Relaxed structures: Pnma BaCu2Se2(001) on P-4m2 HgCdTe2(112) [zincblende (110)]

3 cells of BaCu2Se2(001) on 2 of HgCdTe2(112), with [100] along [11-1]; the film is strained by +4.1% and −2.8% in the plane and −0.2% along its normal. The learned potential PET-MAD placed the film on the substrate, for up to three pairs of terminations. DFT then relaxed up to 6 Å on each side of the interface, with the rest of the substrate held and the rest of the film rigid, and the same atoms of each slab alone.

The interface (30 Ba, 20 Cd, 60 Cu, 20 Hg, 60 Se and 40 Te atoms), relaxed in r2SCAN+rVV10:
230
Lattice="0 9.2441 0 -13.0359 0 0 0 0 64" pbc="T T F"
Te -8.264 6.883 7.523
Te -1.746 6.883 7.523
Te -8.312 2.278 7.568
Te -1.794 2.278 7.568
Hg -6.967 9.223 8.342
Hg -0.449 9.223 8.342
Cd -6.957 4.57 8.369
Cd -0.439 4.57 8.369
Cd -9.721 2.249 10.008
Cd -3.203 2.249 10.008
Hg -9.629 6.884 9.963
Hg -3.111 6.884 9.963
Te -11.333 4.575 10.121
Te -4.815 4.575 10.121
Te -11.357 9.176 10.118
Te -4.839 9.176 10.118
Te -8.147 2.227 12.385
Te -1.629 2.227 12.385
Hg -6.518 4.543 12.39
Hg 0 4.543 12.39
Te -8.147 6.859 12.395
Te -1.629 6.859 12.395
Cd -6.518 9.165 12.39
Cd 0 9.165 12.39
Hg -9.777 2.245 14.701
Hg -3.259 2.245 14.701
Te -11.406 4.561 14.706
Te -4.888 4.561 14.706
Cd -9.777 6.867 14.701
Cd -3.259 6.867 14.701
Te -11.406 9.173 14.696
Te -4.888 9.173 14.696
Te -8.147 2.263 17.017
Te -1.629 2.263 17.017
Cd -6.518 4.569 17.012
Cd 0 4.569 17.012
Te -8.147 6.875 17.007
Te -1.629 6.875 17.007
Hg -6.518 9.191 17.012
Hg 0 9.191 17.012
Cd -9.777 2.272 19.323
Cd -3.259 2.272 19.323
Te -11.406 4.578 19.318
Te -4.888 4.578 19.318
Hg -9.777 6.894 19.323
Hg -3.259 6.894 19.323
Te -11.406 9.21 19.328
Te -4.888 9.21 19.328
Te -8.147 2.28 21.629
Te -1.629 2.28 21.629
Hg -6.518 4.596 21.634
Hg 0 4.596 21.634
Te -8.147 6.912 21.639
Te -1.629 6.912 21.639
Cd -6.518 9.218 21.634
Cd 0 9.218 21.634
Hg -9.777 2.298 23.945
Hg -3.259 2.298 23.945
Cd -9.777 6.92 23.945
Cd -3.259 6.92 23.945
Te -11.406 9.226 23.94
Te -4.888 9.226 23.94
Te -11.406 4.614 23.95
Te -4.888 4.614 23.95
Hg -6.914 9.134 25.869
Cd -0.314 4.699 25.971
Cd -6.674 4.578 26.091
Te -8.251 2.27 26.338
Te -1.706 2.256 26.313
Te -1.65 7.106 26.279
Hg -12.851 0.122 26.389
Te -8.334 6.824 26.382
Te -11.728 4.122 28.216
Hg -3.676 6.897 28.216
Te -5.113 4.584 28.373
Cd -3.396 2.388 28.586
Hg -10.384 6.607 28.565
Te -11.301 9.175 28.787
Cd -9.522 2.22 28.987
Te -4.841 9.192 29.269
Cu -10.434 4.722 30.342
Cu -0.094 4.122 30.383
Cu -6.227 4.428 30.64
Se -7.49 2.475 30.69
Se -2.304 3.027 30.9
Cu -2.996 0.764 31.059
Cu -11.632 0.375 31.218
Cu -6.529 0.363 31.184
Se -11.378 2.756 31.411
Cu -4.523 8.164 31.647
Se -9.264 6.012 31.87
Se -0.592 5.995 31.864
Se -4.932 5.831 32.035
Cu -0.623 8.348 32.212
Cu -9.38 8.363 32.297
Cu -2.71 5.037 32.457
Cu -11.491 5.142 32.654
Cu -7.173 5.307 32.775
Ba -4.923 2.493 33.267
Se -7.213 8.889 33.336
Se -2.746 8.965 33.264
Se -11.499 8.851 33.412
Ba -0.612 2.348 33.458
Ba -9.175 2.354 33.452
Ba -0.63 6.858 35.03
Ba -4.946 7.005 34.998
Se -11.459 4.336 35.074
Se -2.792 4.345 35.063
Se -7.113 4.361 35.061
Ba -9.322 6.896 35.093
Cu -11.478 0.43 35.672
Cu -7.133 0.43 35.672
Cu -2.788 0.43 35.672
Se -9.306 1.339 36.432
Se -4.96 1.339 36.432
Se -0.615 1.339 36.432
Cu -9.306 3.809 36.424
Cu -4.961 3.809 36.424
Cu -0.616 3.809 36.424
Cu -11.478 5.24 37.344
Cu -7.133 5.24 37.344
Cu -2.788 5.24 37.344
Se -11.478 7.708 37.338
Se -7.133 7.708 37.338
Se -2.788 7.708 37.338
Cu -9.306 8.617 38.098
Cu -4.96 8.617 38.098
Cu -0.615 8.617 38.098
Se -9.306 4.734 38.69
Se -4.961 4.734 38.69
Se -0.615 4.734 38.69
Ba -11.478 2.109 38.754
Ba -7.133 2.109 38.754
Ba -2.788 2.109 38.754
Se -9.306 0.113 40.444
Se -4.96 0.113 40.444
Se -0.615 0.113 40.444
Ba -11.478 6.731 40.38
Ba -7.133 6.731 40.38
Ba -2.788 6.731 40.38
Cu -9.306 3.994 41.036
Cu -4.96 3.994 41.036
Cu -0.615 3.994 41.036
Cu -11.479 0.617 41.789
Cu -7.134 0.617 41.789
Cu -2.788 0.617 41.789
Se -11.479 3.086 41.797
Se -7.133 3.086 41.797
Se -2.788 3.086 41.797
Se -9.306 5.961 42.702
Se -4.96 5.961 42.702
Se -0.615 5.961 42.702
Cu -9.307 8.431 42.709
Cu -4.962 8.431 42.709
Cu -0.616 8.431 42.709
Cu -11.478 5.052 43.462
Cu -7.133 5.052 43.462
Cu -2.788 5.052 43.462
Ba -9.306 2.317 44.119
Ba -4.961 2.317 44.119
Ba -0.615 2.317 44.119
Se -11.478 8.934 44.055
Se -7.133 8.934 44.055
Se -2.788 8.934 44.055
Ba -9.306 6.94 45.744
Ba -4.96 6.94 45.744
Ba -0.615 6.94 45.744
Se -11.478 4.312 45.808
Se -7.133 4.312 45.808
Se -2.788 4.312 45.808
Cu -11.478 0.43 46.401
Cu -7.133 0.43 46.401
Cu -2.788 0.43 46.401
Se -9.306 1.339 47.162
Se -4.96 1.339 47.162
Se -0.615 1.339 47.162
Cu -9.306 3.809 47.154
Cu -4.961 3.809 47.154
Cu -0.616 3.809 47.154
Cu -11.478 5.24 48.074
Cu -7.133 5.24 48.074
Cu -2.788 5.24 48.074
Se -11.478 7.708 48.068
Se -7.133 7.708 48.068
Se -2.788 7.708 48.068
Cu -9.306 8.617 48.827
Cu -4.96 8.617 48.827
Cu -0.615 8.617 48.827
Se -9.306 4.734 49.42
Se -4.961 4.734 49.42
Se -0.615 4.734 49.42
Ba -11.478 2.109 49.484
Ba -7.133 2.109 49.484
Ba -2.788 2.109 49.484
Ba -11.478 6.731 51.109
Ba -7.133 6.731 51.109
Ba -2.788 6.731 51.109
Se -9.306 0.113 51.173
Se -4.96 0.113 51.173
Se -0.615 0.113 51.173
Cu -9.304 3.924 51.714
Cu -4.958 3.924 51.714
Cu -0.613 3.924 51.714
Cu -11.476 0.589 52.549
Cu -7.131 0.589 52.549
Cu -2.786 0.589 52.549
Se -11.479 3.079 52.537
Se -7.134 3.079 52.537
Se -2.788 3.079 52.537
Se -9.305 5.994 53.34
Se -4.96 5.994 53.34
Se -0.615 5.994 53.34
Cu -9.307 8.48 53.463
Cu -4.962 8.48 53.463
Cu -0.617 8.48 53.463
Cu -11.478 5.023 54.151
Cu -7.132 5.023 54.151
Cu -2.787 5.023 54.151
Ba -9.309 2.461 54.92
Ba -4.964 2.461 54.92
Ba -0.618 2.461 54.92
Se -11.479 9.047 54.881
Se -7.134 9.047 54.881
Se -2.788 9.047 54.881
Ba -9.309 6.748 56.264
Ba -4.964 6.748 56.264
Ba -0.619 6.748 56.264
Se -11.481 4.442 56.473
Se -7.136 4.442 56.473
Se -2.791 4.442 56.473

The strained slab of Pnma BaCu2Se2(001) alone (30 Ba, 60 Cu and 60 Se atoms), relaxed in r2SCAN+rVV10:
150
Lattice="0 9.2441 0 -13.0359 0 0 0 0 40.32" pbc="T T F"
Se -7.285 2.519 6.842
Se -2.493 2.907 7.714
Se -11.178 2.987 7.678
Cu -0.324 3.914 7.748
Cu -8.743 4.111 7.753
Cu -6.217 4.253 7.831
Cu -7.33 0.946 8.43
Cu -11.447 0.905 8.517
Cu -2.427 0.85 8.597
Se -9.389 6.051 8.926
Se -0.678 6.117 8.872
Cu -2.736 4.952 9.002
Cu -11.579 5.096 9.019
Se -4.968 5.816 8.967
Cu -9.303 8.462 9.263
Cu -0.586 8.467 9.251
Cu -5.077 8.187 9.382
Cu -7.286 5.261 9.779
Ba -4.854 2.495 10.298
Se -7.145 8.994 10.346
Ba -9.356 2.512 10.447
Se -2.906 8.805 10.392
Se -11.487 8.885 10.398
Ba -0.548 2.515 10.49
Ba -0.65 6.842 12.045
Se -7.149 4.327 12.087
Se -2.795 4.311 12.147
Se -11.48 4.354 12.144
Ba -4.957 6.826 12.145
Ba -9.352 6.888 12.099
Cu -11.5 0.416 12.701
Cu -7.155 0.416 12.701
Cu -2.809 0.416 12.701
Se -9.328 1.325 13.462
Se -4.982 1.325 13.462
Se -0.637 1.325 13.462
Cu -9.328 3.795 13.454
Cu -4.983 3.795 13.454
Cu -0.638 3.795 13.454
Cu -11.5 5.225 14.374
Cu -7.155 5.225 14.374
Cu -2.81 5.225 14.374
Se -11.5 7.694 14.368
Se -7.155 7.694 14.368
Se -2.81 7.694 14.368
Cu -9.327 8.603 15.127
Cu -4.982 8.603 15.127
Cu -0.637 8.603 15.127
Se -9.328 4.72 15.72
Se -4.983 4.72 15.72
Se -0.637 4.72 15.72
Ba -11.5 2.095 15.784
Ba -7.155 2.095 15.784
Ba -2.81 2.095 15.784
Ba -11.5 6.716 17.41
Ba -7.155 6.716 17.41
Ba -2.81 6.716 17.41
Se -9.328 0.099 17.474
Se -4.982 0.099 17.474
Se -0.637 0.099 17.474
Cu -9.328 3.98 18.066
Cu -4.982 3.98 18.066
Cu -0.637 3.98 18.066
Cu -11.501 0.603 18.819
Cu -7.156 0.603 18.819
Cu -2.81 0.603 18.819
Se -11.501 3.072 18.827
Se -7.155 3.072 18.827
Se -2.81 3.072 18.827
Se -9.328 5.947 19.732
Se -4.982 5.947 19.732
Se -0.637 5.947 19.732
Cu -9.329 8.417 19.739
Cu -4.984 8.417 19.739
Cu -0.638 8.417 19.739
Cu -11.5 5.038 20.492
Cu -7.155 5.038 20.492
Cu -2.81 5.038 20.492
Ba -9.328 2.303 21.149
Ba -4.983 2.303 21.149
Ba -0.637 2.303 21.149
Se -11.5 8.92 21.085
Se -7.155 8.92 21.085
Se -2.81 8.92 21.085
Se -11.5 4.298 22.838
Se -7.155 4.298 22.838
Se -2.809 4.298 22.838
Ba -9.328 6.926 22.774
Ba -4.982 6.926 22.774
Ba -0.637 6.926 22.774
Cu -11.5 0.416 23.431
Cu -7.155 0.416 23.431
Cu -2.809 0.416 23.431
Se -9.328 1.325 24.192
Se -4.982 1.325 24.192
Se -0.637 1.325 24.192
Cu -9.328 3.795 24.184
Cu -4.983 3.795 24.184
Cu -0.638 3.795 24.184
Cu -11.5 5.225 25.103
Cu -7.155 5.225 25.103
Cu -2.81 5.225 25.103
Se -11.5 7.694 25.097
Se -7.155 7.694 25.097
Se -2.81 7.694 25.097
Cu -9.327 8.603 25.857
Cu -4.982 8.603 25.857
Cu -0.637 8.603 25.857
Se -9.328 4.72 26.45
Se -4.983 4.72 26.45
Se -0.637 4.72 26.45
Ba -11.5 2.095 26.514
Ba -7.155 2.095 26.514
Ba -2.81 2.095 26.514
Ba -11.5 6.716 28.139
Ba -7.155 6.716 28.139
Ba -2.81 6.716 28.139
Se -9.328 0.099 28.203
Se -4.982 0.099 28.203
Se -0.637 0.099 28.203
Cu -9.326 3.91 28.744
Cu -4.981 3.91 28.744
Cu -0.635 3.91 28.744
Cu -11.498 0.575 29.579
Cu -7.153 0.575 29.579
Cu -2.808 0.575 29.579
Se -11.501 3.065 29.567
Se -7.156 3.065 29.567
Se -2.81 3.065 29.567
Se -9.327 5.979 30.37
Se -4.982 5.979 30.37
Se -0.637 5.979 30.37
Cu -9.329 8.466 30.493
Cu -4.984 8.466 30.493
Cu -0.639 8.466 30.493
Cu -11.5 5.009 31.18
Cu -7.154 5.009 31.18
Cu -2.809 5.009 31.18
Ba -9.331 2.447 31.95
Ba -4.986 2.447 31.95
Ba -0.64 2.447 31.95
Se -11.501 9.033 31.911
Se -7.156 9.033 31.911
Se -2.811 9.033 31.911
Ba -9.331 6.734 33.294
Ba -4.986 6.734 33.294
Ba -0.641 6.734 33.294
Se -11.503 4.428 33.503
Se -7.158 4.428 33.503
Se -2.813 4.428 33.503

The interface (30 Ba, 20 Cd, 60 Cu, 20 Hg, 60 Se and 40 Te atoms), relaxed in r2SCAN+rVV10:
230
Lattice="0 9.2441 0 -13.0359 0 0 0 0 64" pbc="T T F"
Te -8.264 6.883 7.421
Te -1.746 6.883 7.421
Te -8.312 2.278 7.466
Te -1.794 2.278 7.466
Hg -6.967 9.223 8.239
Hg -0.449 9.223 8.239
Cd -6.957 4.57 8.266
Cd -0.439 4.57 8.266
Cd -9.721 2.249 9.905
Cd -3.203 2.249 9.905
Hg -9.629 6.884 9.861
Hg -3.111 6.884 9.861
Te -11.333 4.575 10.018
Te -4.815 4.575 10.018
Te -11.357 9.176 10.016
Te -4.839 9.176 10.016
Te -8.147 2.227 12.282
Te -1.629 2.227 12.282
Hg -6.518 4.543 12.287
Hg 0 4.543 12.287
Te -8.147 6.859 12.292
Te -1.629 6.859 12.292
Cd -6.518 9.165 12.287
Cd 0 9.165 12.287
Hg -9.777 2.245 14.598
Hg -3.259 2.245 14.598
Te -11.406 4.561 14.603
Te -4.888 4.561 14.603
Cd -9.777 6.867 14.598
Cd -3.259 6.867 14.598
Te -11.406 9.173 14.593
Te -4.888 9.173 14.593
Te -8.147 2.263 16.914
Te -1.629 2.263 16.914
Cd -6.518 4.569 16.909
Cd 0 4.569 16.909
Te -8.147 6.875 16.904
Te -1.629 6.875 16.904
Hg -6.518 9.191 16.909
Hg 0 9.191 16.909
Cd -9.777 2.272 19.22
Cd -3.259 2.272 19.22
Te -11.406 4.578 19.215
Te -4.888 4.578 19.215
Hg -9.777 6.894 19.22
Hg -3.259 6.894 19.22
Te -11.406 9.21 19.225
Te -4.888 9.21 19.225
Te -8.147 2.28 21.526
Te -1.629 2.28 21.526
Hg -6.518 4.596 21.531
Hg 0 4.596 21.531
Te -8.147 6.912 21.536
Te -1.629 6.912 21.536
Cd -6.518 9.218 21.531
Cd 0 9.218 21.531
Hg -9.777 2.298 23.842
Hg -3.259 2.298 23.842
Te -11.406 4.614 23.847
Te -4.888 4.614 23.847
Cd -9.777 6.92 23.842
Cd -3.259 6.92 23.842
Te -11.406 9.226 23.837
Te -4.888 9.226 23.837
Te -1.426 6.872 25.928
Hg -0.126 0.138 26.027
Te -8.07 6.91 26.117
Hg -6.468 0.109 26.244
Te -1.756 2.346 26.226
Te -8.188 2.354 26.22
Cd -12.978 4.488 26.184
Cd -6.411 4.572 26.269
Hg -3.52 6.71 27.651
Hg -10.201 6.814 27.842
Cd -10.139 2.364 28.234
Te -11.61 9.182 28.369
Te -4.903 8.926 28.492
Cd -3.365 2.052 28.614
Te -4.824 4.52 28.627
Te -11.733 4.692 28.72
Cu -12.988 0.301 30.504
Se -1.459 2.171 30.615
Se -5.907 1.978 30.839
Se -9.991 1.996 30.887
Cu -5.918 8.722 30.873
Cu -10.201 8.759 30.921
Cu -3.678 2.291 31.578
Cu -12.243 2.437 31.585
Se -8.057 7.811 31.786
Cu -7.92 2.463 31.852
Ba -5.849 5.311 32.038
Ba -1.543 5.397 31.999
Se -12.27 7.825 31.991
Se -3.795 7.849 31.979
Ba -10.183 5.296 32.071
Ba -1.547 0.568 33.622
Ba -5.844 0.664 33.81
Se -12.409 3.386 33.79
Se -3.657 3.359 33.795
Ba -10.196 0.7 33.852
Se -8.036 3.507 33.944
Cu -8.041 7.233 34.181
Cu -3.719 7.219 34.289
Cu -12.389 7.281 34.352
Cu -1.54 3.851 35.098
Se -1.526 6.347 35.088
Se -10.207 6.383 35.104
Se -5.892 6.378 35.121
Cu -10.275 3.908 35.154
Cu -5.792 3.905 35.15
Cu -12.382 2.447 36.06
Cu -8.037 2.447 36.06
Cu -3.691 2.447 36.06
Se -12.382 9.223 36.054
Se -8.036 9.223 36.054
Se -3.691 9.223 36.054
Cu -10.209 8.314 36.814
Cu -5.864 8.314 36.814
Cu -1.518 8.314 36.814
Se -10.209 2.952 37.406
Se -5.864 2.952 37.406
Se -1.519 2.952 37.406
Ba -12.382 5.578 37.471
Ba -8.036 5.578 37.471
Ba -3.691 5.578 37.471
Ba -12.382 0.956 39.096
Ba -8.036 0.956 39.096
Ba -3.691 0.956 39.096
Se -10.209 7.573 39.16
Se -5.864 7.573 39.16
Se -1.518 7.573 39.16
Cu -10.209 3.692 39.752
Cu -5.864 3.692 39.752
Cu -1.518 3.692 39.752
Se -12.382 4.601 40.513
Se -8.037 4.601 40.513
Se -3.691 4.601 40.513
Cu -12.382 7.069 40.505
Cu -8.037 7.069 40.505
Cu -3.692 7.069 40.505
Se -10.209 1.726 41.418
Se -5.864 1.726 41.418
Se -1.518 1.726 41.418
Cu -10.21 8.499 41.425
Cu -5.865 8.499 41.425
Cu -1.52 8.499 41.425
Cu -12.382 2.634 42.178
Cu -8.037 2.634 42.178
Cu -3.691 2.634 42.178
Ba -10.209 5.37 42.835
Ba -5.864 5.37 42.835
Ba -1.519 5.37 42.835
Se -12.382 7.996 42.772
Se -8.037 7.996 42.772
Se -3.691 7.996 42.772
Ba -10.209 0.747 44.461
Ba -5.864 0.747 44.461
Ba -1.519 0.747 44.461
Se -12.382 3.375 44.525
Se -8.036 3.375 44.525
Se -3.691 3.375 44.525
Cu -12.381 7.256 45.117
Cu -8.036 7.256 45.117
Cu -3.691 7.256 45.117
Cu -10.21 3.877 45.87
Cu -5.864 3.877 45.87
Cu -1.519 3.877 45.87
Se -10.209 6.348 45.878
Se -5.864 6.348 45.878
Se -1.519 6.348 45.878
Cu -12.382 2.447 46.79
Cu -8.037 2.447 46.79
Cu -3.691 2.447 46.79
Se -12.382 9.223 46.784
Se -8.036 9.223 46.784
Se -3.691 9.223 46.784
Cu -10.209 8.314 47.543
Cu -5.864 8.314 47.543
Cu -1.518 8.314 47.543
Se -10.209 2.952 48.136
Se -5.864 2.952 48.136
Se -1.519 2.952 48.136
Ba -12.382 5.578 48.2
Ba -8.036 5.578 48.2
Ba -3.691 5.578 48.2
Ba -12.382 0.956 49.825
Ba -8.036 0.956 49.825
Ba -3.691 0.956 49.825
Se -10.209 7.573 49.889
Se -5.864 7.573 49.889
Se -1.518 7.573 49.889
Cu -10.209 3.692 50.481
Cu -5.864 3.692 50.481
Cu -1.518 3.692 50.481
Se -12.382 4.601 51.243
Se -8.037 4.601 51.243
Se -3.691 4.601 51.243
Cu -12.382 7.069 51.235
Cu -8.037 7.069 51.235
Cu -3.692 7.069 51.235
Cu -10.208 8.545 52.141
Cu -5.863 8.545 52.141
Cu -1.518 8.545 52.141
Se -10.209 1.762 52.183
Se -5.864 1.762 52.183
Se -1.518 1.762 52.183
Cu -12.381 2.65 53.04
Cu -8.036 2.65 53.04
Cu -3.69 2.65 53.04
Ba -10.209 5.397 53.443
Ba -5.864 5.397 53.443
Ba -1.518 5.397 53.443
Se -12.379 7.993 53.467
Se -8.034 7.993 53.467
Se -3.688 7.993 53.467
Ba -10.212 0.606 55.197
Ba -5.866 0.606 55.197
Ba -1.521 0.606 55.197
Se -12.383 3.162 55.422
Se -8.037 3.162 55.422
Se -3.692 3.162 55.422
Cu -12.375 6.906 55.701
Cu -8.03 6.906 55.701
Cu -3.685 6.906 55.701
Cu -10.214 4.173 56.145
Cu -5.869 4.173 56.145
Cu -1.523 4.173 56.145
Se -10.202 6.551 56.608
Se -5.856 6.551 56.608
Se -1.511 6.551 56.608

The strained slab of Pnma BaCu2Se2(001) alone (30 Ba, 60 Cu and 60 Se atoms), relaxed in r2SCAN+rVV10:
150
Lattice="0 9.2441 0 -13.0359 0 0 0 0 40.32" pbc="T T F"
Se -5.81 1.906 7.232
Se -10.137 1.979 7.236
Se -1.415 2.224 7.16
Cu -0.219 0.278 7.49
Cu -5.83 8.777 7.724
Cu -9.977 8.866 7.688
Cu -7.964 2.29 8.121
Cu -3.634 2.272 8.073
Cu -12.272 2.437 8.184
Se -7.966 7.75 8.413
Se -12.138 7.755 8.426
Se -3.759 7.764 8.511
Ba -10.11 5.19 8.652
Ba -5.822 5.23 8.661
Ba -1.511 5.335 8.65
Ba -1.576 0.64 10.269
Ba -5.85 0.748 10.4
Ba -10.207 0.786 10.411
Se -3.644 3.337 10.371
Se -12.37 3.411 10.416
Se -8.002 3.352 10.397
Cu -8.021 7.242 10.796
Cu -3.731 7.208 10.843
Cu -12.355 7.279 10.839
Cu -10.203 3.911 11.737
Cu -5.833 3.882 11.726
Cu -1.529 3.88 11.701
Se -5.883 6.338 11.695
Se -10.19 6.37 11.656
Se -1.506 6.376 11.658
Cu -12.384 2.431 12.622
Cu -8.039 2.431 12.622
Cu -3.694 2.431 12.622
Se -12.384 9.206 12.616
Se -8.039 9.206 12.616
Se -3.693 9.206 12.616
Cu -10.211 8.298 13.376
Cu -5.866 8.298 13.376
Cu -1.52 8.298 13.376
Se -10.211 2.936 13.969
Se -5.866 2.936 13.969
Se -1.521 2.936 13.969
Ba -12.384 5.561 14.033
Ba -8.039 5.561 14.033
Ba -3.693 5.561 14.033
Ba -12.384 0.94 15.658
Ba -8.039 0.94 15.658
Ba -3.693 0.94 15.658
Se -10.211 7.557 15.722
Se -5.866 7.557 15.722
Se -1.521 7.557 15.722
Cu -10.211 3.676 16.314
Cu -5.866 3.676 16.314
Cu -1.521 3.676 16.314
Se -12.384 4.584 17.075
Se -8.039 4.584 17.075
Se -3.694 4.584 17.075
Cu -12.385 7.053 17.068
Cu -8.039 7.053 17.068
Cu -3.694 7.053 17.068
Se -10.211 1.71 17.98
Se -5.866 1.71 17.98
Se -1.521 1.71 17.98
Cu -10.213 8.483 17.988
Cu -5.867 8.483 17.988
Cu -1.522 8.483 17.988
Cu -12.384 2.618 18.741
Cu -8.039 2.618 18.741
Cu -3.693 2.618 18.741
Se -12.384 7.98 19.334
Se -8.039 7.98 19.334
Se -3.693 7.98 19.334
Ba -10.212 5.354 19.397
Ba -5.866 5.354 19.397
Ba -1.521 5.354 19.397
Ba -10.211 0.731 21.023
Ba -5.866 0.731 21.023
Ba -1.521 0.731 21.023
Se -12.384 3.358 21.087
Se -8.039 3.358 21.087
Se -3.693 3.358 21.087
Cu -12.384 7.24 21.68
Cu -8.038 7.24 21.68
Cu -3.693 7.24 21.68
Cu -10.212 3.861 22.432
Cu -5.867 3.861 22.432
Cu -1.521 3.861 22.432
Se -10.211 6.332 22.441
Se -5.866 6.332 22.441
Se -1.521 6.332 22.441
Se -12.384 9.206 23.346
Se -8.039 9.206 23.346
Se -3.693 9.206 23.346
Cu -12.384 2.431 23.352
Cu -8.039 2.431 23.352
Cu -3.694 2.431 23.352
Cu -10.211 8.298 24.106
Cu -5.866 8.298 24.106
Cu -1.52 8.298 24.106
Se -10.211 2.936 24.698
Se -5.866 2.936 24.698
Se -1.521 2.936 24.698
Ba -12.384 5.561 24.763
Ba -8.039 5.561 24.763
Ba -3.693 5.561 24.763
Ba -12.384 0.94 26.388
Ba -8.039 0.94 26.388
Ba -3.693 0.94 26.388
Se -10.211 7.557 26.452
Se -5.866 7.557 26.452
Se -1.521 7.557 26.452
Cu -10.211 3.676 27.044
Cu -5.866 3.676 27.044
Cu -1.521 3.676 27.044
Se -12.384 4.584 27.805
Se -8.039 4.584 27.805
Se -3.694 4.584 27.805
Cu -12.385 7.053 27.797
Cu -8.039 7.053 27.797
Cu -3.694 7.053 27.797
Se -10.211 1.746 28.746
Se -5.866 1.746 28.746
Se -1.52 1.746 28.746
Cu -10.211 8.529 28.704
Cu -5.865 8.529 28.704
Cu -1.52 8.529 28.704
Cu -12.383 2.634 29.602
Cu -8.038 2.634 29.602
Cu -3.693 2.634 29.602
Ba -10.211 5.381 30.006
Ba -5.866 5.381 30.006
Ba -1.52 5.381 30.006
Se -12.381 7.977 30.03
Se -8.036 7.977 30.03
Se -3.691 7.977 30.03
Ba -10.214 0.59 31.759
Ba -5.869 0.59 31.759
Ba -1.523 0.59 31.759
Se -12.385 3.146 31.985
Se -8.04 3.146 31.985
Se -3.694 3.146 31.985
Cu -12.377 6.889 32.263
Cu -8.032 6.889 32.263
Cu -3.687 6.889 32.263
Cu -10.216 4.156 32.708
Cu -5.871 4.156 32.708
Cu -1.525 4.156 32.708
Se -10.204 6.535 33.17
Se -5.859 6.535 33.17
Se -1.513 6.535 33.17
